Relaxed surfaces of TmNiC2 (Amm2)

Miller indices refer to the conventional cell with roughly a = 3.5 Å, b = 4.5 Å, c = 5.9 Å. A slab's termination, or an adsorbate's site, needn't be the most stable one. Unless it was free, the lattice is the bulk crystal's, which may come from another functional.

A (111) slab (6 C, 3 Ni and 3 Tm atoms), relaxed in RPBE with the first 5 atoms held:
12
Lattice="3.7627 0 0 1.0399 5.0685 0 0 0 21.543" pbc="T T F"
C 2.934 1.146 6.698
C 3.776 0.228 7.165
Tm 1.097 2.578 7.312
Ni 2.89 4.848 7.615
C 2.951 3.445 8.934
C 3.783 2.704 9.745
Tm 3.728 0.018 9.815
Ni 1.866 2.271 10.146
C 1.9 0.904 11.544
C 3.722 5.047 12.222
Tm 3.749 2.468 12.296
Ni 1.802 4.648 12.449

A (111) slab (6 C, 3 Ni and 3 Tm atoms), relaxed in RPBE with the first 7 atoms held:
12
Lattice="3.7627 0 0 1.0399 5.0685 0 0 0 21.543" pbc="T T F"
Ni 1.811 4.643 6.59
Tm 3.755 2.457 6.766
C 3.732 5.04 6.827
C 1.908 0.888 7.519
Ni 1.869 2.249 8.934
Tm 0.002 0.001 9.215
C 3.78 2.659 9.337
C 2.963 3.422 10.142
Ni 2.899 4.842 11.435
Tm 1.109 2.57 11.74
C 3.785 0.22 11.886
C 2.944 1.138 12.356

A (111) slab with C added as an adsorbate (13 C, 6 Ni and 6 Tm atoms), relaxed in RPBE with the first 10 atoms held:
25
Lattice="-2.7228 5.0685 0 -4.8026 -5.0685 0 0 0 21.543" pbc="T T F"
C -4.591 1.146 6.698
C -0.829 1.146 6.698
C -4.79 -4.841 7.165
C -3.75 0.228 7.165
Tm -3.706 -2.491 7.312
Tm -2.666 2.578 7.312
Ni -5.675 -0.221 7.615
Ni -1.913 -0.221 7.615
C -5.614 -1.623 8.934
C -1.852 -1.623 8.934
C -4.769 -2.364 9.739
Tm -3.762 -0.02 9.817
Tm -0.024 -0.003 9.817
C -3.745 2.721 9.778
Ni -2.935 -2.85 10.121
Ni -1.887 2.235 10.061
C -5.67 0.857 11.551
C -1.883 1.039 11.555
Tm -4.818 -2.543 12.25
C -4.872 -0.031 12.269
Tm -3.793 2.315 12.268
C -1.175 0.184 12.387
Ni -6.788 -0.37 12.622
Ni -3.051 -0.426 12.611
C -1.044 -0.738 13.4

A (111) slab with C added as an adsorbate (13 C, 6 Ni and 6 Tm atoms), relaxed in RPBE with the first 14 atoms held:
25
Lattice="-2.7228 5.0685 0 -4.8026 -5.0685 0 0 0 21.543" pbc="T T F"
Ni -6.754 -0.425 6.59
Ni -2.991 -0.425 6.59
Tm -4.81 -2.611 6.766
C -4.833 -0.028 6.827
C -1.071 -0.028 6.827
Tm -3.77 2.457 6.766
C -5.617 0.888 7.519
C -1.854 0.888 7.519
Ni -2.933 -2.82 8.934
Ni -1.893 2.249 8.934
Tm -7.523 0.001 9.215
Tm -3.761 0.001 9.215
C -4.785 -2.409 9.337
C -3.745 2.659 9.337
C -5.612 -1.625 10.087
C -1.828 -1.638 10.12
Ni -5.696 -0.196 11.367
Ni -1.897 -0.177 11.364
C -4.769 -4.783 11.847
C -3.811 0.102 11.795
Tm -3.706 -2.41 11.903
Tm -2.662 2.639 11.88
C -0.831 1.169 12.328
C -4.398 1.077 12.578
C -4.586 2.217 13.219

A (111) slab with H added as an adsorbate (12 C, 1 H, 6 Ni and 6 Tm atoms), relaxed in RPBE with the first 10 atoms held:
25
Lattice="-2.7228 5.0685 0 -4.8026 -5.0685 0 0 0 21.543" pbc="T T F"
C -4.591 1.146 6.698
C -0.829 1.146 6.698
C -4.79 -4.841 7.165
C -3.75 0.228 7.165
Tm -3.706 -2.491 7.312
Tm -2.666 2.578 7.312
Ni -5.675 -0.221 7.615
Ni -1.913 -0.221 7.615
C -5.614 -1.623 8.934
C -1.852 -1.623 8.934
C -4.778 -2.354 9.75
C -3.736 2.699 9.738
Tm -3.792 0.023 9.814
Tm -0.035 0.026 9.802
Ni -2.934 -2.815 10.105
Ni -1.898 2.284 10.17
C -5.588 0.914 11.497
C -1.877 0.893 11.557
C -4.838 -0.023 12.194
C -1.038 0.031 12.222
Tm -4.764 -2.58 12.303
Tm -3.807 2.506 12.291
Ni -6.741 -0.419 12.418
Ni -2.95 -0.408 12.542
H -2.949 -1.778 13.449

A (111) slab with N added as an adsorbate (12 C, 1 N, 6 Ni and 6 Tm atoms), relaxed in RPBE with the first 14 atoms held:
25
Lattice="-2.7228 5.0685 0 -4.8026 -5.0685 0 0 0 21.543" pbc="T T F"
Ni -6.754 -0.425 6.59
Ni -2.991 -0.425 6.59
Tm -4.81 -2.611 6.766
C -4.833 -0.028 6.827
C -1.071 -0.028 6.827
Tm -3.77 2.457 6.766
C -5.617 0.888 7.519
C -1.854 0.888 7.519
Ni -2.933 -2.82 8.934
Ni -1.893 2.249 8.934
Tm -7.523 0.001 9.215
Tm -3.761 0.001 9.215
C -4.785 -2.409 9.337
C -3.745 2.659 9.337
C -5.616 -1.634 10.101
C -1.829 -1.644 10.125
Ni -5.673 -0.208 11.417
Ni -1.846 -0.203 11.388
C -3.754 0.125 11.767
C -4.75 -4.806 11.87
Tm -3.701 -2.432 11.859
Tm -2.692 2.549 11.857
C -0.809 1.157 12.348
C -4.512 1.018 12.475
N -4.601 2.16 13.098

A (111) slab with N added as an adsorbate (12 C, 1 N, 6 Ni and 6 Tm atoms), relaxed in RPBE with the first 10 atoms held:
25
Lattice="-2.7228 5.0685 0 -4.8026 -5.0685 0 0 0 21.543" pbc="T T F"
C -4.591 1.146 6.698
C -0.829 1.146 6.698
C -4.79 -4.841 7.165
C -3.75 0.228 7.165
Tm -3.706 -2.491 7.312
Tm -2.666 2.578 7.312
Ni -5.675 -0.221 7.615
Ni -1.913 -0.221 7.615
C -5.614 -1.623 8.934
C -1.852 -1.623 8.934
C -4.791 -2.38 9.731
C -3.74 2.695 9.723
Tm -4.776 -5.04 9.839
Tm -3.794 0.047 9.823
Ni -1.9 2.225 10.083
Ni -2.95 -2.773 10.173
C -1.829 0.797 11.374
C -5.649 0.865 11.512
C -1.078 -0.058 12.121
C -4.817 0.031 12.211
Ni -3.008 -0.395 12.402
Tm -4.957 -2.598 12.484
Tm -3.671 2.487 12.468
Ni -6.744 -0.378 12.562
N -1.916 3.02 13.459
